Relaxed structures: P42/mnm RuO2(100) on Fm-3m MgO(100)

2 cells of RuO2(100) on 3 of MgO(100), with [001] along [011]; the film is strained by −0.7% and −4.9% in the plane and +3.3% along its normal. The learned potential PET-MAD placed the film on the substrate, for up to three pairs of terminations. DFT then relaxed up to 6 Å on each side of the interface, with the rest of the substrate held and the rest of the film rigid, and the same atoms of each slab alone.

The interface (27 Mg, 51 O and 12 Ru atoms), relaxed in r2SCAN+rVV10:
90
Lattice="2.9591 0 0 0 8.8772 0 0 0 46.08" pbc="T T F"
O 1.477 1.479 6.734
O 1.477 4.438 6.734
O 1.477 7.397 6.734
Mg 2.956 0 6.75
Mg 2.956 2.959 6.75
Mg 2.956 5.918 6.75
Mg 1.477 1.479 8.838
Mg 1.477 4.439 8.838
Mg 1.477 7.397 8.838
O 2.956 -0.001 8.857
O 2.956 2.958 8.857
O 2.956 5.918 8.857
Mg 2.957 0 10.933
Mg 2.957 2.959 10.933
Mg 2.957 5.918 10.933
O 1.478 1.479 10.95
O 1.478 4.438 10.95
O 1.478 7.397 10.95
O 0 0 13.033
Mg 1.48 1.48 13.033
O 0 2.959 13.033
Mg 1.48 4.439 13.033
O 0 5.918 13.033
Mg 1.48 7.398 13.033
Mg 0 0 15.125
O 1.48 1.48 15.125
Mg 0 2.959 15.125
O 1.48 4.439 15.125
Mg 0 5.918 15.125
O 1.48 7.398 15.125
O 0 0 17.218
Mg 1.48 1.48 17.218
O 0 2.959 17.218
Mg 1.48 4.439 17.218
O 0 5.918 17.218
Mg 1.48 7.398 17.218
O 1.48 1.497 19.321
Mg 0 2.967 19.325
O 1.48 4.45 19.323
Mg 0 5.925 19.331
O 1.48 7.381 19.334
Mg 0 8.875 19.338
O 0 0 21.387
Mg 1.48 1.494 21.424
Mg 1.48 4.444 21.411
O 0 3.026 21.453
O 0 5.874 21.517
Mg 1.48 7.403 21.474
O 1.48 1.517 23.409
Mg 0.001 0.043 23.511
O 1.48 7.428 23.515
Mg 0.001 2.865 23.638
Mg 0.001 6.034 23.711
O 1.48 4.33 24.037
O 0.001 0.505 25.467
O 0.001 5.935 25.715
Ru 1.48 4.761 26.183
Ru 1.48 0.017 26.561
O 0.001 3.659 26.959
O 0.001 8.028 27.476
O 1.48 1.484 27.676
O 1.481 5.717 27.87
Ru 0.001 2.423 28.552
Ru 0.001 6.627 28.758
O 1.48 3.272 29.509
O 1.481 7.564 29.671
O 0.001 1.022 29.979
O 0.001 5.361 30.139
Ru 1.481 0.124 30.945
Ru 1.481 4.5 31.023
O 0.001 3.68 31.96
O 0.001 8.119 31.96
O 1.48 1.465 32.309
O 1.48 5.904 32.309
Ru 2.959 2.277 33.291
Ru 2.959 6.715 33.291
O 1.48 3.137 34.224
O 1.48 7.575 34.224
O 0.002 0.919 34.675
O 0.002 5.358 34.675
Ru 1.481 0.04 35.609
Ru 1.481 4.479 35.609
O 0.001 3.595 36.547
O 0.001 8.033 36.547
O 1.481 1.347 37.047
O 1.481 5.785 37.047
Ru 0.001 2.331 37.927
Ru 0.001 6.77 37.927
O 1.478 2.872 38.951
O 1.478 7.311 38.951

The strained slab of P42/mnm RuO2(100) alone (24 O and 12 Ru atoms), relaxed in r2SCAN+rVV10:
36
Lattice="2.9591 0 0 0 8.8772 0 0 0 26.88" pbc="T T F"
O 0.001 0.719 6.622
O 0.001 5.157 6.622
Ru 1.481 0.215 7.654
Ru 1.481 4.654 7.654
O 0.001 3.646 8.513
O 0.001 8.085 8.513
O 1.481 1.455 9.053
O 1.481 5.894 9.053
Ru 0.002 2.369 9.972
Ru 0.002 6.808 9.972
O 1.481 3.277 10.884
O 1.481 7.716 10.884
O 0.001 1.054 11.366
O 0.001 5.493 11.366
Ru 1.481 0.179 12.294
Ru 1.481 4.618 12.294
O 0.002 3.768 13.262
O 0.002 8.206 13.262
O 1.48 1.553 13.612
O 1.48 5.991 13.612
Ru 0 2.364 14.594
Ru 0 6.803 14.594
O 1.48 3.224 15.526
O 1.48 7.663 15.526
O 0.002 1.007 15.978
O 0.002 5.445 15.978
Ru 1.482 0.128 16.912
Ru 1.482 4.566 16.912
O 0.002 3.682 17.85
O 0.002 8.121 17.85
O 1.481 1.434 18.35
O 1.481 5.873 18.35
Ru 0.002 2.419 19.23
Ru 0.002 6.857 19.23
O 1.479 2.96 20.254
O 1.479 7.398 20.254
